Relaxed structures: monolayer PdS2 on NbS2

The learned potential PET-MAD placed the sheet on the contact. DFT then relaxed the sheet and the contact's outer planes.

The sheet on a slab of the contact (Nb30Pd10S80), relaxed in r2SCAN+rVV10:
120
Lattice="-10.814 5.5261 0 -5.407 -11.0522 0 0 0 27.6683" pbc="T T F"
S -6.008 -9.21 7.086
S -8.531 -7 7.086
S -14.298 -5.895 7.086
S -5.287 -5.895 7.086
S -11.054 -4.789 7.086
S -7.81 -3.684 7.086
S -13.578 -2.579 7.086
S -4.566 -2.579 7.086
S -10.333 -1.474 7.086
S -1.322 -1.474 7.086
S -7.089 -0.368 7.086
S -12.857 0.737 7.086
S -3.845 0.737 7.086
S -9.612 1.842 7.086
S -6.368 2.947 7.086
Nb -9.853 -8.473 8.63
Nb -6.608 -7.368 8.63
Nb -12.376 -6.263 8.63
Nb -3.364 -6.263 8.63
Nb -9.132 -5.158 8.63
Nb -14.899 -4.053 8.63
Nb -5.888 -4.053 8.63
Nb -11.655 -2.947 8.63
Nb -2.643 -2.947 8.63
Nb -8.411 -1.842 8.63
Nb -5.167 -0.737 8.63
Nb -10.934 0.368 8.63
Nb -1.922 0.368 8.63
Nb -7.69 1.474 8.63
Nb -10.213 3.684 8.63
S -6.008 -9.21 10.161
S -8.531 -7 10.161
S -14.298 -5.895 10.161
S -5.287 -5.895 10.161
S -11.054 -4.789 10.161
S -7.81 -3.684 10.161
S -13.578 -2.579 10.161
S -4.566 -2.579 10.161
S -10.333 -1.474 10.161
S -1.322 -1.474 10.161
S -7.089 -0.368 10.161
S -12.857 0.737 10.161
S -3.845 0.737 10.161
S -9.612 1.842 10.161
S -6.368 2.947 10.161
S -12.977 -4.455 13.033
S -9.741 -3.317 13.039
S -7.928 -8.901 13.101
S -4.704 -7.791 13.06
S -10.447 -6.694 13.105
S -7.204 -5.561 13.089
S -3.957 -4.452 13.093
S -6.485 -2.211 13.068
S -12.244 -1.13 13.064
S -3.259 -1.125 13.088
S -9.012 -0.034 13.105
S -0.021 -0.026 13.084
S -5.777 1.057 13.121
S -11.538 2.177 13.138
S -8.289 3.263 13.132
Nb -9.845 -8.552 14.634
Nb -6.617 -7.423 14.603
Nb -3.366 -6.343 14.575
Nb -12.403 -6.229 14.617
Nb -9.155 -5.134 14.59
Nb -14.861 -4.135 14.594
Nb -5.915 -4.024 14.609
Nb -11.664 -3.033 14.586
Nb -2.682 -2.917 14.643
Nb -8.396 -1.92 14.616
Nb -10.934 0.308 14.633
Nb -1.934 0.278 14.649
Nb -10.228 3.694 14.644
Nb -5.149 -0.822 14.656
Nb -7.691 1.408 14.65
S -4.695 -7.791 16.123
S -10.421 -6.661 16.115
S -7.224 -5.562 16.128
S -3.973 -4.505 16.105
S -9.765 -3.322 16.141
S -12.284 -1.155 16.125
S -7.904 -8.872 16.174
S -16.207 -5.517 16.171
S -12.972 -4.437 16.189
S -6.507 -2.252 16.197
S -3.252 -1.133 16.242
S -9.021 -0.062 16.181
S -5.773 1.068 16.19
S -11.536 2.165 16.173
S -8.272 3.289 16.168
S -14.95 -3.792 19.11
S -11.159 4.466 19.15
S -5.736 -6.537 19.2
S -11.088 -1.042 19.192
S -9.528 1.715 19.189
S -11.144 -6.588 19.262
S -9.507 -3.825 19.277
S -4.148 -3.771 19.278
S -5.723 -1.023 19.3
S -4.146 1.722 19.257
Pd -6.281 -9.936 19.774
Pd -3.576 -7.167 19.772
Pd -11.691 -4.417 19.814
Pd -11.684 1.111 19.807
Pd -8.995 3.881 19.792
Pd -8.979 -7.18 19.88
Pd -6.283 -4.403 19.907
Pd -8.966 -1.651 19.883
Pd -3.563 -1.634 19.892
Pd -6.295 1.127 19.913
S -13.859 -5.009 20.418
S -12.249 -2.263 20.425
S -6.817 -7.797 20.47
S -3.005 -5.038 20.474
S -1.405 -2.265 20.496
S -8.452 0.514 20.524
S -2.992 0.516 20.518
S -8.421 -5.044 20.577
S -6.831 -2.252 20.579
S -6.876 3.277 20.55

The sheet on a slab of the contact (Nb20Pd6S52), relaxed in r2SCAN+rVV10:
78
Lattice="0 5.5261 0 -16.221 0 0 0 0 27.8633" pbc="T T F"
S -14.599 0.921 7.147
S -11.355 0.921 7.147
S -8.111 0.921 7.147
S -4.866 0.921 7.147
S -1.622 0.921 7.147
S -12.977 3.684 7.147
S -9.733 3.684 7.147
S -6.488 3.684 7.147
S -3.244 3.684 7.147
S 0 3.684 7.147
Nb -12.977 1.842 8.747
Nb -9.733 1.842 8.747
Nb -6.488 1.842 8.747
Nb -3.244 1.842 8.747
Nb 0 1.842 8.747
Nb -14.599 4.605 8.747
Nb -11.355 4.605 8.747
Nb -8.111 4.605 8.747
Nb -4.866 4.605 8.747
Nb -1.622 4.605 8.747
S -14.599 0.921 10.333
S -11.355 0.921 10.333
S -8.111 0.921 10.333
S -4.866 0.921 10.333
S -1.622 0.921 10.333
S -12.977 3.684 10.333
S -9.733 3.684 10.333
S -6.488 3.684 10.333
S -3.244 3.684 10.333
S 0 3.684 10.333
S -16.219 0.022 13.227
S -12.976 0.016 13.244
S -9.738 0.016 13.234
S -6.483 0.017 13.239
S -3.253 0.023 13.237
S -14.592 2.785 13.237
S -11.363 2.779 13.24
S -8.109 2.779 13.233
S -4.869 2.78 13.243
S -1.628 2.785 13.227
Nb -12.984 1.862 14.836
Nb -9.734 1.87 14.819
Nb -6.49 1.868 14.832
Nb -3.241 1.871 14.83
Nb 0.001 1.878 14.811
Nb -14.605 4.635 14.83
Nb -11.355 4.63 14.833
Nb -8.112 4.633 14.817
Nb -4.863 4.625 14.835
Nb -1.627 4.641 14.812
S -12.98 0.007 16.434
S -9.728 0.021 16.42
S -6.489 0.01 16.419
S -3.244 0.019 16.435
S -0.006 0.032 16.404
S -14.603 2.782 16.435
S -11.357 2.771 16.421
S -8.118 2.785 16.418
S -4.866 2.772 16.434
S -1.619 2.795 16.404
S -1.655 1.545 19.381
S -12.462 1.574 19.39
S -7.05 1.574 19.403
S -10.874 4.34 19.403
S -5.46 4.335 19.389
S -0.048 4.308 19.382
Pd -15.715 0.946 20.004
Pd -10.31 0.969 20.019
Pd -4.9 0.958 20.018
Pd -13.023 3.723 20.019
Pd -7.613 3.73 20.018
Pd -2.208 3.708 20.004
S -13.573 0.347 20.672
S -2.754 0.329 20.676
S -8.165 0.352 20.678
S -15.168 3.093 20.677
S -9.758 3.116 20.678
S -4.35 3.108 20.672
